Relaxed structures from a DFT study of an adlayer of CO on Al/Ni-terminated NiAl(110)

They can include metastable forms and reference structures, such as a clean host or a free molecule. Learned potentials proposed many of the starting structures, and made any amorphous part.

A slab (Al32C16Ni32O16), relaxed in rev-vdW-DF2 with the first 32 atoms held:
96
Lattice="9.9787 0 0 -3.3262 9.408 0 0 0 22.5" pbc="T T F"
Ni 0 0 6
Al 2.495 0 6
Ni 4.989 0 6
Al 7.484 0 6
Al -0.832 2.352 6
Ni 1.663 2.352 6
Al 4.158 2.352 6
Ni 6.652 2.352 6
Ni -1.663 4.704 6
Al 0.832 4.704 6
Ni 3.326 4.704 6
Al 5.821 4.704 6
Al -2.495 7.056 6
Ni 0 7.056 6
Al 2.495 7.056 6
Ni 4.989 7.056 6
Al 0.832 1.176 8.037
Ni 3.326 1.176 8.037
Al 5.821 1.176 8.037
Ni 8.316 1.176 8.037
Ni 0 3.528 8.037
Al 2.495 3.528 8.037
Ni 4.989 3.528 8.037
Al 7.484 3.528 8.037
Al -0.832 5.88 8.037
Ni 1.663 5.88 8.037
Al 4.158 5.88 8.037
Ni 6.653 5.88 8.037
Ni -1.663 8.232 8.037
Al 0.832 8.232 8.037
Ni 3.326 8.232 8.037
Al 5.821 8.232 8.037
Al -0.812 2.365 9.985
Al 4.178 2.365 9.985
Al 0.813 4.687 9.985
Al 5.803 4.687 9.985
Ni 0.004 0.016 10.135
Ni 4.993 0.016 10.134
Ni -0.003 7.035 10.135
Ni 4.987 7.035 10.135
Al -2.494 7.065 10.057
Al 2.496 7.065 10.057
Al -0.832 9.394 10.057
Al 4.157 9.394 10.057
Ni 1.696 2.346 10.174
Ni 6.685 2.346 10.174
Ni 3.295 4.705 10.174
Ni 8.285 4.705 10.175
Ni 3.454 1.241 12.005
Ni 8.444 1.241 12.006
Ni 0.001 3.523 12.011
Ni 4.991 3.523 12.011
Ni 1.539 5.809 12.007
Ni 6.529 5.809 12.007
Al 0.829 8.23 12.056
Al 5.819 8.23 12.056
Al 0.923 1.196 12.161
Al 5.912 1.196 12.161
Al 2.496 3.524 12.193
Al 7.485 3.524 12.194
Al -0.919 5.85 12.164
Al 4.071 5.85 12.162
Ni -1.666 8.223 12.282
Ni 3.323 8.224 12.282
C -0.429 8.181 13.724
C 4.56 8.181 13.724
C -2.9 8.265 13.724
C 2.089 8.265 13.724
C 3.701 1.179 13.76
C 8.69 1.179 13.761
C 0 3.519 13.782
C 4.99 3.519 13.782
C 1.288 5.859 13.761
C 6.277 5.859 13.761
C 1.253 1.229 14.159
C 6.242 1.229 14.159
C 2.494 3.519 14.22
C 7.484 3.518 14.221
C -1.252 5.808 14.162
C 3.737 5.808 14.16
O 3.841 1.169 14.907
O 8.831 1.168 14.908
O -0.001 3.517 14.941
O 4.989 3.517 14.941
O 1.146 5.866 14.908
O 6.136 5.866 14.908
O -0.403 8.219 14.893
O 2.062 8.224 14.893
O 4.586 8.219 14.893
O 7.052 8.224 14.893
O 1.377 1.13 15.289
O 6.366 1.129 15.289
O -1.379 5.905 15.292
O 3.611 5.905 15.29
O 2.494 3.517 15.362
O 7.483 3.516 15.362
